Relaxed structures from a DFT study of these cases:
- HfCl4 adsorbed on a full inhibitor layer of hexafluoroacetylacetone (enol) (bound by Hhfac → C5HO2F6* + ½ H2; 2.5 per nm²) on bare Ru(0001)
- the reaction HfCl4 → HfCl3* + Cl* at a full inhibitor layer of hexafluoroacetylacetone (enol) (bound by Hhfac → C5HO2F6* + ½ H2; 2.5 per nm²) on bare Ru(0001)
- the reaction [C5HF6O2]* + HfCl4 → Cl* + [C5HF6O2]HfCl3* at a full inhibitor layer of hexafluoroacetylacetone (enol) (bound by Hhfac → C5HO2F6* + ½ H2; 2.5 per nm²) on bare Ru(0001)
- HfCl4 adsorbed on a full inhibitor layer of hexafluoroacetylacetone (enol) (bound by Hhfac → C5HO2F6* + ½ H2; 2.5 per nm²), less one molecule per cell, on bare Ru(0001)
- the reaction HfCl4 → HfCl3* + Cl* at a full inhibitor layer of hexafluoroacetylacetone (enol) (bound by Hhfac → C5HO2F6* + ½ H2; 2.5 per nm²), less one molecule per cell, on bare Ru(0001)

They can include metastable forms and reference structures, such as a clean host or a free molecule. Learned potentials proposed many of the starting structures, and made any amorphous part.

A slab (C20Cl4F24H4HfO8Ru100), relaxed in r2SCAN+rVV10 with the first 50 atoms held:
161
Lattice="13.485 0 0 -6.7425 11.6784 0 0 0 27.5" pbc="T T F"
Ru 0 1.557 6
Ru 2.697 1.557 6
Ru 5.394 1.557 6
Ru 8.091 1.557 6
Ru 10.788 1.557 6
Ru -1.349 3.893 6
Ru 1.348 3.893 6
Ru 4.045 3.893 6
Ru 6.742 3.893 6
Ru 9.439 3.893 6
Ru -2.697 6.229 6
Ru 0 6.229 6
Ru 2.697 6.229 6
Ru 5.394 6.229 6
Ru 8.091 6.229 6
Ru -4.046 8.564 6
Ru -1.349 8.564 6
Ru 1.348 8.564 6
Ru 4.045 8.564 6
Ru 6.742 8.564 6
Ru -5.394 10.9 6
Ru -2.697 10.9 6
Ru 0 10.9 6
Ru 2.697 10.9 6
Ru 5.394 10.9 6
Ru 1.348 0.779 8.126
Ru 4.045 0.779 8.126
Ru 6.742 0.779 8.126
Ru 9.439 0.779 8.126
Ru 12.136 0.779 8.126
Ru 0 3.114 8.126
Ru 2.697 3.114 8.126
Ru 5.394 3.114 8.126
Ru 8.091 3.114 8.126
Ru 10.788 3.114 8.126
Ru -1.349 5.45 8.126
Ru 1.348 5.45 8.126
Ru 4.045 5.45 8.126
Ru 6.742 5.45 8.126
Ru 9.439 5.45 8.126
Ru -2.697 7.786 8.126
Ru 0 7.786 8.126
Ru 2.697 7.786 8.126
Ru 5.394 7.786 8.126
Ru 8.091 7.786 8.126
Ru -4.046 10.121 8.126
Ru -1.349 10.121 8.126
Ru 1.348 10.121 8.126
Ru 4.045 10.121 8.126
Ru 6.742 10.121 8.126
Ru -0.014 1.557 10.229
Ru 8.074 1.554 10.239
Ru 10.794 1.564 10.247
Ru 1.353 3.876 10.239
Ru 6.734 3.871 10.24
Ru 9.438 3.9 10.238
Ru -0.015 6.239 10.225
Ru 2.706 6.247 10.245
Ru 5.395 6.235 10.22
Ru 8.1 6.239 10.225
Ru -5.395 10.884 10.238
Ru 2.696 10.895 10.228
Ru 5.382 1.548 10.278
Ru 2.711 1.57 10.263
Ru -1.345 3.886 10.264
Ru 4.042 3.902 10.265
Ru -2.691 6.239 10.252
Ru -4.062 8.552 10.258
Ru -1.336 8.553 10.277
Ru 1.33 8.551 10.258
Ru 4.057 8.572 10.271
Ru 6.752 8.578 10.291
Ru -2.699 10.908 10.252
Ru -0.012 10.909 10.261
Ru 5.414 10.903 10.264
Ru 9.437 0.745 12.239
Ru 6.735 5.426 12.229
Ru 1.359 5.463 12.244
Ru 1.377 0.819 12.285
Ru 6.739 0.81 12.338
Ru 12.16 0.777 12.324
Ru 5.371 3.114 12.298
Ru 8.122 3.1 12.276
Ru 10.746 3.106 12.296
Ru 0.003 3.162 12.337
Ru 2.705 3.152 12.302
Ru -1.336 5.389 12.296
Ru 9.436 5.444 12.275
Ru 4.076 5.51 12.32
Ru -2.704 7.783 12.288
Ru 2.674 7.806 12.319
Ru 5.368 7.76 12.302
Ru -4.005 10.142 12.277
Ru -1.329 10.1 12.283
Ru 1.363 10.138 12.263
Ru 4.028 10.138 12.282
Ru 3.992 0.721 12.356
Ru 8.08 7.705 12.454
Ru 0.001 7.786 12.505
Ru 6.709 10.121 12.467
O -0.331 4.498 14.003
O 4.942 6.52 14.029
O -3.594 11.296 14.016
O 9.326 2.691 14.068
C 1.878 0.185 14.249
C 0.677 5.45 14.237
C 6.198 5.896 14.208
Cl 2.62 11.005 14.181
O 12.296 0.447 14.308
O 9.234 5.505 14.273
C -5.885 10.789 14.332
O 6.629 1.015 14.425
C 0.002 6.758 14.448
C 8.641 6.655 14.547
C 7.254 6.911 14.509
C 6.195 10.979 14.52
F 5.429 3.635 14.631
F -2.838 7.906 14.643
C 0.595 8.047 14.598
F -1.072 9.874 14.628
F 2.314 3.831 14.782
H -1.006 6.644 14.838
O 1.953 8.181 14.84
H -5.493 9.9 14.805
H 6.913 7.786 15.049
C 6.055 4.754 15.2
C 9.296 2.372 15.309
C 1.634 4.905 15.276
F 11.567 3.03 15.36
C -3.927 7.496 15.409
C -0.259 9.068 15.388
F 4.531 9.377 15.397
C 1.954 0.983 15.541
C 7.064 1.235 15.578
F 3.076 1.703 15.611
F 7.233 4.331 15.646
F 2.595 5.776 15.648
F 0.897 1.783 15.713
C 5.621 10.224 15.719
F -4.452 8.599 15.928
C 8.297 1.74 16.018
F 0.554 9.921 16.047
C 10.505 2.831 16.133
F 5.294 5.041 16.245
F -1.063 8.528 16.293
F 6.491 9.417 16.32
F 5.11 0.1 16.356
F 1.012 4.491 16.377
F -3.411 6.78 16.4
F 1.976 0.133 16.598
F 5.175 11.087 16.607
C 6.053 0.961 16.721
F 10.216 3.989 16.753
Hf 2.705 8.396 16.76
H 8.462 1.68 17.085
F 10.827 1.938 17.076
F 5.461 2.121 17.059
Cl 4.563 7.381 17.684
F 6.654 0.481 17.818
Cl 1.077 7.283 17.948
Cl 2.683 10.404 17.914

A slab (C15Cl4F18H3HfO6Ru100), relaxed in r2SCAN+rVV10 with the first 50 atoms held:
147
Lattice="13.485 0 0 -6.7425 11.6784 0 0 0 25" pbc="T T F"
Ru 0 1.557 6
Ru 2.697 1.557 6
Ru 5.394 1.557 6
Ru 8.091 1.557 6
Ru 10.788 1.557 6
Ru -1.349 3.893 6
Ru 1.348 3.893 6
Ru 4.045 3.893 6
Ru 6.742 3.893 6
Ru 9.439 3.893 6
Ru -2.697 6.229 6
Ru 0 6.229 6
Ru 2.697 6.229 6
Ru 5.394 6.229 6
Ru 8.091 6.229 6
Ru -4.046 8.564 6
Ru -1.349 8.564 6
Ru 1.348 8.564 6
Ru 4.045 8.564 6
Ru 6.742 8.564 6
Ru -5.394 10.9 6
Ru -2.697 10.9 6
Ru 0 10.9 6
Ru 2.697 10.9 6
Ru 5.394 10.9 6
Ru 1.348 0.779 8.126
Ru 4.045 0.779 8.126
Ru 6.742 0.779 8.126
Ru 9.439 0.779 8.126
Ru 12.136 0.779 8.126
Ru 0 3.114 8.126
Ru 2.697 3.114 8.126
Ru 5.394 3.114 8.126
Ru 8.091 3.114 8.126
Ru 10.788 3.114 8.126
Ru -1.349 5.45 8.126
Ru 1.348 5.45 8.126
Ru 4.045 5.45 8.126
Ru 6.742 5.45 8.126
Ru 9.439 5.45 8.126
Ru -2.697 7.786 8.126
Ru 0 7.786 8.126
Ru 2.697 7.786 8.126
Ru 5.394 7.786 8.126
Ru 8.091 7.786 8.126
Ru -4.046 10.121 8.126
Ru -1.349 10.121 8.126
Ru 1.348 10.121 8.126
Ru 4.045 10.121 8.126
Ru 6.742 10.121 8.126
Ru 5.382 1.544 10.248
Ru 8.094 1.546 10.233
Ru -0.019 1.556 10.22
Ru 2.718 1.577 10.239
Ru -1.35 3.902 10.242
Ru 1.36 3.882 10.227
Ru 6.732 3.887 10.215
Ru 0.007 6.233 10.245
Ru 5.404 6.23 10.236
Ru 1.333 8.563 10.229
Ru -5.391 10.872 10.236
Ru -2.708 10.905 10.248
Ru 10.774 1.564 10.275
Ru 4.027 3.916 10.264
Ru 9.429 3.881 10.276
Ru -2.692 6.23 10.267
Ru 2.699 6.224 10.276
Ru 8.086 6.234 10.265
Ru -4.058 8.545 10.255
Ru -1.36 8.566 10.263
Ru 4.05 8.572 10.255
Ru 6.762 8.588 10.281
Ru 0.004 10.896 10.255
Ru 2.694 10.909 10.27
Ru 5.408 10.903 10.267
Ru 1.383 0.816 12.247
Ru 3.986 0.711 12.341
Ru 6.727 0.767 12.277
Ru 9.431 0.795 12.34
Ru 12.168 0.791 12.285
Ru 0.043 3.1 12.258
Ru 5.361 3.084 12.284
Ru 8.04 3.098 12.31
Ru 10.835 3.128 12.349
Ru 2.727 3.155 12.293
Ru 6.725 5.415 12.305
Ru 9.436 5.424 12.306
Ru -1.299 5.453 12.29
Ru -2.706 7.778 12.295
Ru 2.656 7.832 12.288
Ru 5.374 7.794 12.277
Ru -4.007 10.13 12.292
Ru -1.354 10.127 12.277
Ru 1.398 10.081 12.305
Ru 4.071 10.116 12.291
Ru 1.379 5.47 12.399
Ru 4.088 5.514 12.355
Ru -0.063 7.831 12.384
Ru 8.125 7.692 12.538
Ru 6.749 10.16 12.472
O 0.118 4.932 13.998
O 4.955 6.699 14.001
O -3.647 11.313 14.027
O 1.919 8.905 14.085
C 1.837 0.237 14.227
O 12.368 0.675 14.268
Cl 6.601 2.225 14.267
C 6.204 6.088 14.265
O 9.165 5.512 14.411
C 0.908 5.983 14.369
C 0.652 8.553 14.381
C 8.663 6.795 14.527
C 7.276 7.106 14.471
C 0.144 7.234 14.459
C -5.95 10.883 14.471
C 6.155 11.17 14.524
Cl 9.376 0.943 14.73
Cl 11.392 3.43 14.711
F -1.261 10.04 14.676
F 4.099 9.996 14.761
Hf 9.009 3.481 14.891
F -2.714 7.805 14.882
H -0.783 7.126 15.009
H 6.979 7.991 15.014
H -5.619 10.007 15.008
F 3.082 2.047 15.104
C 1.995 1.271 15.33
C -0.087 9.586 15.254
F 5.01 4.38 15.436
F 2.422 4.503 15.433
C 5.235 10.37 15.431
F 0.937 2.08 15.453
C 5.971 5.281 15.517
C -3.917 7.538 15.48
F 0.652 10.656 15.488
C 1.787 5.668 15.561
F 2.692 6.632 15.768
F 7.139 4.584 15.878
F -4.397 8.703 15.908
F 5.768 9.248 15.928
F -0.457 9.065 16.425
F 2.19 0.678 16.524
F 4.841 11.112 16.461
F 5.719 6.057 16.572
F -3.637 6.795 16.555
F 1.023 5.587 16.673
Cl 9.15 3.162 17.218

A slab (C15Cl4F18H3HfO6Ru100), relaxed in r2SCAN+rVV10 with the first 50 atoms held:
147
Lattice="13.485 0 0 -6.7425 11.6784 0 0 0 25" pbc="T T F"
Ru 0 1.557 6
Ru 2.697 1.557 6
Ru 5.394 1.557 6
Ru 8.091 1.557 6
Ru 10.788 1.557 6
Ru -1.349 3.893 6
Ru 1.348 3.893 6
Ru 4.045 3.893 6
Ru 6.742 3.893 6
Ru 9.439 3.893 6
Ru -2.697 6.229 6
Ru 0 6.229 6
Ru 2.697 6.229 6
Ru 5.394 6.229 6
Ru 8.091 6.229 6
Ru -4.046 8.564 6
Ru -1.349 8.564 6
Ru 1.348 8.564 6
Ru 4.045 8.564 6
Ru 6.742 8.564 6
Ru -5.394 10.9 6
Ru -2.697 10.9 6
Ru 0 10.9 6
Ru 2.697 10.9 6
Ru 5.394 10.9 6
Ru 1.348 0.779 8.126
Ru 4.045 0.779 8.126
Ru 6.742 0.779 8.126
Ru 9.439 0.779 8.126
Ru 12.136 0.779 8.126
Ru 0 3.114 8.126
Ru 2.697 3.114 8.126
Ru 5.394 3.114 8.126
Ru 8.091 3.114 8.126
Ru 10.788 3.114 8.126
Ru -1.349 5.45 8.126
Ru 1.348 5.45 8.126
Ru 4.045 5.45 8.126
Ru 6.742 5.45 8.126
Ru 9.439 5.45 8.126
Ru -2.697 7.786 8.126
Ru 0 7.786 8.126
Ru 2.697 7.786 8.126
Ru 5.394 7.786 8.126
Ru 8.091 7.786 8.126
Ru -4.046 10.121 8.126
Ru -1.349 10.121 8.126
Ru 1.348 10.121 8.126
Ru 4.045 10.121 8.126
Ru 6.742 10.121 8.126
Ru -0.011 1.563 10.23
Ru 8.086 1.552 10.197
Ru -1.343 3.891 10.25
Ru 1.356 3.868 10.237
Ru 6.724 3.884 10.213
Ru -0.016 6.243 10.226
Ru 2.72 6.248 10.227
Ru 5.408 6.231 10.24
Ru -5.397 10.885 10.239
Ru 2.696 10.9 10.223
Ru 5.379 1.55 10.258
Ru 2.713 1.568 10.262
Ru 10.789 1.566 10.265
Ru 4.043 3.91 10.273
Ru 9.433 3.889 10.257
Ru -2.696 6.241 10.263
Ru 8.086 6.234 10.266
Ru -4.056 8.537 10.252
Ru -1.347 8.558 10.273
Ru 1.335 8.553 10.257
Ru 4.056 8.581 10.257
Ru 6.765 8.579 10.259
Ru -2.699 10.902 10.252
Ru -0.015 10.895 10.254
Ru 5.412 10.908 10.261
Ru 8.097 3.094 12.242
Ru 1.382 5.456 12.217
Ru 1.369 0.812 12.284
Ru 6.707 0.802 12.296
Ru 9.419 0.786 12.269
Ru 12.168 0.78 12.321
Ru 5.386 3.066 12.319
Ru 10.787 3.106 12.34
Ru 0.022 3.171 12.332
Ru 2.718 3.152 12.307
Ru -1.317 5.403 12.292
Ru 6.736 5.404 12.336
Ru 9.438 5.433 12.309
Ru 4.082 5.527 12.344
Ru -2.687 7.786 12.303
Ru 2.665 7.816 12.322
Ru 5.379 7.804 12.274
Ru -4.013 10.127 12.267
Ru -1.323 10.107 12.284
Ru 1.364 10.161 12.27
Ru 4.034 10.156 12.285
Ru 4 0.688 12.368
Ru 6.752 10.132 12.384
Ru -0.014 7.795 12.452
Ru 8.119 7.696 12.551
O -0.277 4.545 13.992
O 4.933 6.711 13.985
O -3.702 11.197 14.017
C 1.794 0.133 14.25
C 0.763 5.457 14.214
Cl 2.665 11.07 14.186
C 6.189 6.134 14.295
O 2.257 8.052 14.305
O 12.248 0.539 14.39
Cl 6.311 2.058 14.415
O 9.106 5.566 14.434
C 0.193 6.804 14.437
C -6.042 10.789 14.409
C 8.636 6.871 14.529
C 7.242 7.184 14.493
C 0.967 7.984 14.564
Cl 10.945 3.114 14.746
Hf 8.589 3.596 14.769
F -2.708 7.878 14.79
C 6.127 11.174 14.769
F 2.412 3.873 14.854
H -0.764 6.799 14.947
H -5.696 9.914 14.939
H 6.925 8.063 15.048
F -0.189 10.097 15.024
C 1.683 4.938 15.3
C -3.895 7.61 15.444
F 4.808 9.262 15.424
C 1.967 0.963 15.515
F 3.131 1.627 15.511
F 4.969 4.467 15.505
C 5.902 5.389 15.578
C 0.435 9.025 15.585
F 0.962 1.826 15.706
F 2.554 5.848 15.729
F -4.349 8.773 15.893
C 5.438 10.356 15.895
F 7.09 4.701 16.009
F 1.437 9.489 16.325
F 0.989 4.508 16.363
F -0.465 8.478 16.417
F -3.562 6.865 16.5
F 4.557 11.106 16.544
F 1.995 0.153 16.598
F 5.628 6.193 16.594
Cl 8.568 2.253 16.73
F 6.35 9.92 16.784

A slab (C15Cl4F18H3HfO6Ru100), relaxed in r2SCAN+rVV10 with the first 50 atoms held:
147
Lattice="13.485 0 0 -6.7425 11.6784 0 0 0 25" pbc="T T F"
Ru 0 1.557 6
Ru 2.697 1.557 6
Ru 5.394 1.557 6
Ru 8.091 1.557 6
Ru 10.788 1.557 6
Ru -1.349 3.893 6
Ru 1.348 3.893 6
Ru 4.045 3.893 6
Ru 6.742 3.893 6
Ru 9.439 3.893 6
Ru -2.697 6.229 6
Ru 0 6.229 6
Ru 2.697 6.229 6
Ru 5.394 6.229 6
Ru 8.091 6.229 6
Ru -4.046 8.564 6
Ru -1.349 8.564 6
Ru 1.348 8.564 6
Ru 4.045 8.564 6
Ru 6.742 8.564 6
Ru -5.394 10.9 6
Ru -2.697 10.9 6
Ru 0 10.9 6
Ru 2.697 10.9 6
Ru 5.394 10.9 6
Ru 1.348 0.779 8.126
Ru 4.045 0.779 8.126
Ru 6.742 0.779 8.126
Ru 9.439 0.779 8.126
Ru 12.136 0.779 8.126
Ru 0 3.114 8.126
Ru 2.697 3.114 8.126
Ru 5.394 3.114 8.126
Ru 8.091 3.114 8.126
Ru 10.788 3.114 8.126
Ru -1.349 5.45 8.126
Ru 1.348 5.45 8.126
Ru 4.045 5.45 8.126
Ru 6.742 5.45 8.126
Ru 9.439 5.45 8.126
Ru -2.697 7.786 8.126
Ru 0 7.786 8.126
Ru 2.697 7.786 8.126
Ru 5.394 7.786 8.126
Ru 8.091 7.786 8.126
Ru -4.046 10.121 8.126
Ru -1.349 10.121 8.126
Ru 1.348 10.121 8.126
Ru 4.045 10.121 8.126
Ru 6.742 10.121 8.126
Ru -0.011 1.563 10.23
Ru 8.085 1.552 10.197
Ru -1.343 3.891 10.25
Ru 1.356 3.868 10.237
Ru 6.724 3.884 10.213
Ru -0.016 6.243 10.226
Ru 2.72 6.247 10.228
Ru 5.408 6.231 10.239
Ru -5.397 10.885 10.239
Ru 2.697 10.9 10.222
Ru 5.379 1.549 10.259
Ru 2.713 1.568 10.262
Ru 10.789 1.566 10.265
Ru 4.044 3.91 10.274
Ru 9.433 3.889 10.257
Ru -2.696 6.241 10.263
Ru 8.086 6.234 10.266
Ru -4.056 8.537 10.252
Ru -1.348 8.557 10.273
Ru 1.335 8.553 10.256
Ru 4.056 8.582 10.258
Ru 6.765 8.579 10.259
Ru -2.699 10.902 10.252
Ru -0.015 10.895 10.254
Ru 5.412 10.907 10.262
Ru 8.097 3.095 12.242
Ru 1.383 5.455 12.217
Ru 1.37 0.812 12.285
Ru 6.707 0.802 12.296
Ru 9.419 0.786 12.269
Ru 12.169 0.78 12.322
Ru 5.387 3.065 12.319
Ru 10.788 3.106 12.34
Ru 0.021 3.17 12.331
Ru 2.718 3.152 12.308
Ru -1.316 5.404 12.291
Ru 6.737 5.403 12.336
Ru 9.438 5.432 12.309
Ru 4.083 5.527 12.344
Ru -2.686 7.786 12.304
Ru 2.665 7.816 12.322
Ru 5.38 7.804 12.274
Ru -4.012 10.125 12.267
Ru -1.323 10.107 12.284
Ru 1.364 10.161 12.27
Ru 4.034 10.156 12.285
Ru 4 0.687 12.369
Ru -0.012 7.795 12.447
Ru 6.752 10.132 12.385
Ru 8.12 7.695 12.552
O -0.277 4.549 13.991
O 4.934 6.711 13.985
O -3.698 11.198 14.016
C 1.797 0.134 14.25
C 0.766 5.458 14.214
Cl 2.663 11.07 14.185
C 6.19 6.134 14.295
O 2.265 8.05 14.311
O 12.251 0.539 14.388
Cl 6.312 2.058 14.415
O 9.107 5.566 14.434
C 0.199 6.806 14.441
C -6.038 10.789 14.41
C 8.638 6.87 14.529
C 7.243 7.184 14.494
C 0.978 7.981 14.574
Cl 10.947 3.114 14.746
Hf 8.59 3.596 14.768
F 2.411 3.87 14.85
F -2.704 7.87 14.792
C 6.129 11.17 14.763
H -5.692 9.914 14.941
H -0.757 6.802 14.952
H 6.927 8.063 15.049
F -0.175 10.096 15.035
C 1.683 4.934 15.3
C -3.893 7.609 15.444
F 4.806 9.259 15.417
C 1.969 0.962 15.517
F 3.133 1.626 15.513
F 4.971 4.465 15.502
C 5.903 5.388 15.577
C 0.447 9.024 15.595
F 0.964 1.823 15.709
F 2.556 5.841 15.733
F -4.343 8.774 15.89
C 5.439 10.351 15.888
F 7.09 4.701 16.009
F 1.449 9.485 16.336
F 0.988 4.502 16.36
F -0.454 8.477 16.426
F -3.565 6.864 16.502
F 4.56 11.101 16.538
F 1.999 0.149 16.598
F 5.627 6.192 16.593
Cl 8.57 2.255 16.731
F 6.35 9.911 16.776
